Relaxed crystal structures

CaBeSbH (P3m1), relaxed in HSE06:
{"group": "P3m1", "cell": {"a": 4.111, "c": 4.706}, "sites": [["Ca", "1a", 0, 0, 0], ["Be", "1b", "1/3", "2/3", 0.3817], ["Sb", "1c", "2/3", "1/3", 0.5231], ["H", "1b", "1/3", "2/3", 0.0723]]}

SrMgSbH (P3m1), relaxed in HSE06:
{"group": "P3m1", "cell": {"a": 4.664, "c": 4.976}, "sites": [["Sr", "1a", 0, 0, 0], ["Mg", "1b", "1/3", "2/3", 0.4463], ["Sb", "1c", "2/3", "1/3", 0.5554], ["H", "1b", "1/3", "2/3", 0.0628]]}

SrCaSbH (Cmcm), relaxed in HSE06:
{"group": "Cmcm", "cell": {"a": 4.553, "b": 13.302, "c": 6.887}, "sites": [["Sr", "4c", 0, 0.304, 0.25], ["Ca", "4a", 0, 0, 0], ["Sb", "4c", 0, 0.6148, 0.25], ["H", "4c", 0, 0.889, 0.25]]}

BaSrSbH (Cmcm), relaxed in HSE06:
{"group": "Cmcm", "cell": {"a": 4.681, "b": 14.648, "c": 7.47}, "sites": [["Ba", "4a", 0, 0, 0], ["Sr", "4c", 0, 0.2895, 0.25], ["Sb", "4c", 0, 0.6259, 0.25], ["H", "4c", 0, 0.8734, 0.25]]}

SrZnSbH (P3m1), relaxed in HSE06:
{"group": "P3m1", "cell": {"a": 4.455, "c": 5.005}, "sites": [["Sr", "1a", 0, 0, 0], ["Zn", "1b", "1/3", "2/3", 0.4116], ["Sb", "1c", "2/3", "1/3", 0.5468], ["H", "1b", "1/3", "2/3", 0.0686]]}

SrZnSbH (Pmn21), relaxed in HSE06:
{"group": "Pmn2_1", "cell": {"a": 4.451, "b": 4.98, "c": 7.802}, "sites": [["Sr", "2a", 0, 1.0167, 0.99], ["Zn", "2a", 0, 0.4026, 0.3241], ["Sb", "2a", 0, 0.4739, 0.6602], ["H", "2a", 0, 0.0537, 0.3214]]}

SrZnSbH (Cm), relaxed in HSE06:
{"group": "Cm", "cell": {"a": 23.301, "b": 4.457, "c": 4.987, "beta": 89.99}, "sites": [["Sr", "2a", 0, 0, 0.017], ["Sr", "2a", 0.6661, 0, -0.0161], ["Sr", "2a", 0.3338, 0, 0.9862], ["Zn", "2a", 0.1128, 0, 0.4017], ["Zn", "2a", 0.7763, 0, 0.3953], ["Zn", "2a", 0.4446, 0, 0.596], ["Sb", "2a", 0.2228, 0, 0.5363], ["Sb", "2a", 0.8893, 0, 0.476], ["Sb", "2a", 0.557, 0, 0.5235], ["H", "2a", 0.112, 0, 0.0563], ["H", "2a", 0.776, 0, 0.0495], ["H", "2a", 0.4438, 0, 0.9454]]}

SrZnSbH (P63mc), relaxed in HSE06:
{"group": "P6_3mc", "cell": {"a": 4.427, "c": 10.367}, "sites": [["Sr", "2b", "1/3", "2/3", 0], ["H", "2b", "1/3", "2/3", 0.5255], ["Zn", "2b", "1/3", "2/3", 0.6896], ["Sb", "2a", 0, 0, 0.2661]]}
